Relaxed structures from a DFT study of CH3N(CH)CH3 adsorbed on Ir(111)

They can include metastable forms and reference structures, such as a clean host or a free molecule. Learned potentials proposed many of the starting structures, and made any amorphous part.

A slab (C3H7Ir96N), relaxed in rev-vdW-DF2 with the first 64 atoms held:
107
Lattice="10.9144 0 0 -5.4572 9.4522 0 0 0 30" pbc="T T F"
Ir 1.364 0.788 6
Ir 4.093 0.788 6
Ir 6.822 0.788 6
Ir 9.55 0.788 6
Ir 0 3.151 6
Ir 2.729 3.151 6
Ir 5.457 3.151 6
Ir 8.186 3.151 6
Ir -1.364 5.514 6
Ir 1.364 5.514 6
Ir 4.093 5.514 6
Ir 6.822 5.514 6
Ir -2.729 7.877 6
Ir 0 7.877 6
Ir 2.729 7.877 6
Ir 5.457 7.877 6
Ir 0 0 8.228
Ir 2.729 0 8.228
Ir 5.457 0 8.228
Ir 8.186 0 8.228
Ir -1.364 2.363 8.228
Ir 1.364 2.363 8.228
Ir 4.093 2.363 8.228
Ir 6.822 2.363 8.228
Ir -2.729 4.726 8.228
Ir 0 4.726 8.228
Ir 2.729 4.726 8.228
Ir 5.457 4.726 8.228
Ir -4.093 7.089 8.228
Ir -1.364 7.089 8.228
Ir 1.364 7.089 8.228
Ir 4.093 7.089 8.228
Ir 0 1.575 10.456
Ir 2.729 1.575 10.456
Ir 5.457 1.575 10.456
Ir 8.186 1.575 10.456
Ir -1.364 3.938 10.456
Ir 1.364 3.938 10.456
Ir 4.093 3.938 10.456
Ir 6.822 3.938 10.456
Ir -2.729 6.301 10.456
Ir 0 6.301 10.456
Ir 2.729 6.301 10.456
Ir 5.457 6.301 10.456
Ir -4.093 8.665 10.456
Ir -1.364 8.665 10.456
Ir 1.364 8.665 10.456
Ir 4.093 8.665 10.456
Ir 1.364 0.788 12.684
Ir 4.093 0.788 12.684
Ir 6.822 0.788 12.684
Ir 9.55 0.788 12.684
Ir 0 3.151 12.684
Ir 2.729 3.151 12.684
Ir 5.457 3.151 12.684
Ir 8.186 3.151 12.684
Ir -1.364 5.514 12.684
Ir 1.364 5.514 12.684
Ir 4.093 5.514 12.684
Ir 6.822 5.514 12.684
Ir -2.729 7.877 12.684
Ir 0 7.877 12.684
Ir 2.729 7.877 12.684
Ir 5.457 7.877 12.684
Ir 8.187 -0.001 14.905
Ir -1.358 2.367 14.898
Ir 1.363 2.363 14.899
Ir 4.097 2.361 14.896
Ir 6.832 2.364 14.898
Ir -2.713 4.726 14.914
Ir -0.004 4.729 14.911
Ir 2.728 4.728 14.899
Ir 5.464 4.727 14.898
Ir -4.072 7.077 14.937
Ir -1.356 7.075 14.914
Ir 1.364 7.081 14.898
Ir 4.095 7.091 14.899
Ir -2.726 9.446 14.898
Ir 0.005 9.443 14.898
Ir 5.457 9.45 14.899
Ir 0.008 1.574 17.079
Ir 2.741 1.566 17.081
Ir 5.475 1.565 17.081
Ir 8.201 1.584 17.081
Ir 1.422 3.905 17.079
Ir 4.107 3.932 17.081
Ir 6.805 3.914 17.069
Ir 2.734 6.296 17.079
Ir 5.44 6.299 17.083
Ir 1.364 8.647 17.081
Ir -4.099 8.681 17.083
Ir -1.352 8.691 17.069
Ir 4.094 8.664 17.081
Ir -1.331 3.939 17.189
Ir -2.777 6.33 17.163
Ir 0.017 6.273 17.188
C -0.934 5.267 18.735
N -2.155 5.972 19.207
H 7.658 4.175 19.471
H -1.148 7.825 19.469
H -0.311 4.91 19.574
C 7.876 5.1 20.023
C -1.843 7.176 20.021
H 6.941 5.634 20.235
H -2.775 7.721 20.222
H -2.522 4.848 20.966
H -1.374 6.86 20.969

A slab (C3H7Ir96N), relaxed in rev-vdW-DF2 with the first 64 atoms held:
107
Lattice="10.9144 0 0 -5.4572 9.4522 0 0 0 30" pbc="T T F"
Ir 1.364 0.788 6
Ir 4.093 0.788 6
Ir 6.822 0.788 6
Ir 9.55 0.788 6
Ir 0 3.151 6
Ir 2.729 3.151 6
Ir 5.457 3.151 6
Ir 8.186 3.151 6
Ir -1.364 5.514 6
Ir 1.364 5.514 6
Ir 4.093 5.514 6
Ir 6.822 5.514 6
Ir -2.729 7.877 6
Ir 0 7.877 6
Ir 2.729 7.877 6
Ir 5.457 7.877 6
Ir 0 0 8.228
Ir 2.729 0 8.228
Ir 5.457 0 8.228
Ir 8.186 0 8.228
Ir -1.364 2.363 8.228
Ir 1.364 2.363 8.228
Ir 4.093 2.363 8.228
Ir 6.822 2.363 8.228
Ir -2.729 4.726 8.228
Ir 0 4.726 8.228
Ir 2.729 4.726 8.228
Ir 5.457 4.726 8.228
Ir -4.093 7.089 8.228
Ir -1.364 7.089 8.228
Ir 1.364 7.089 8.228
Ir 4.093 7.089 8.228
Ir 0 1.575 10.456
Ir 2.729 1.575 10.456
Ir 5.457 1.575 10.456
Ir 8.186 1.575 10.456
Ir -1.364 3.938 10.456
Ir 1.364 3.938 10.456
Ir 4.093 3.938 10.456
Ir 6.822 3.938 10.456
Ir -2.729 6.301 10.456
Ir 0 6.301 10.456
Ir 2.729 6.301 10.456
Ir 5.457 6.301 10.456
Ir -4.093 8.665 10.456
Ir -1.364 8.665 10.456
Ir 1.364 8.665 10.456
Ir 4.093 8.665 10.456
Ir 1.364 0.788 12.684
Ir 4.093 0.788 12.684
Ir 6.822 0.788 12.684
Ir 9.55 0.788 12.684
Ir 0 3.151 12.684
Ir 2.729 3.151 12.684
Ir 5.457 3.151 12.684
Ir 8.186 3.151 12.684
Ir -1.364 5.514 12.684
Ir 1.364 5.514 12.684
Ir 4.093 5.514 12.684
Ir 6.822 5.514 12.684
Ir -2.729 7.877 12.684
Ir 0 7.877 12.684
Ir 2.729 7.877 12.684
Ir 5.457 7.877 12.684
Ir 0.009 0 14.899
Ir 2.73 0.001 14.902
Ir -1.351 2.363 14.898
Ir 1.37 2.376 14.92
Ir 4.09 2.364 14.897
Ir 6.826 2.36 14.9
Ir -2.718 4.722 14.906
Ir 0.018 4.715 14.918
Ir 2.717 4.711 14.918
Ir 5.453 4.72 14.905
Ir -4.089 7.084 14.899
Ir -1.358 7.081 14.904
Ir 1.369 7.079 14.898
Ir 4.094 7.079 14.902
Ir 0.004 9.449 14.899
Ir 2.734 9.449 14.898
Ir -0.006 1.549 17.07
Ir 2.758 1.546 17.075
Ir 5.469 1.568 17.084
Ir 8.196 1.565 17.081
Ir -1.369 3.927 17.083
Ir 4.123 3.928 17.083
Ir 6.835 3.928 17.083
Ir -2.722 6.297 17.085
Ir 0.002 6.31 17.078
Ir 2.749 6.307 17.074
Ir 5.474 6.294 17.083
Ir -4.081 8.655 17.082
Ir -1.35 8.655 17.084
Ir 1.378 8.665 17.077
Ir 4.105 8.655 17.088
Ir 1.376 3.943 17.306
C 1.361 3.665 19.244
H 1.294 2.618 19.572
H 2.379 6.22 19.6
H 0.602 6.328 19.679
C 1.493 5.926 20.193
N 1.411 4.474 20.29
H 1.566 6.356 21.2
H 1.299 2.845 21.616
C 1.364 3.938 21.653
H 2.271 4.232 22.201
H 0.484 4.338 22.179
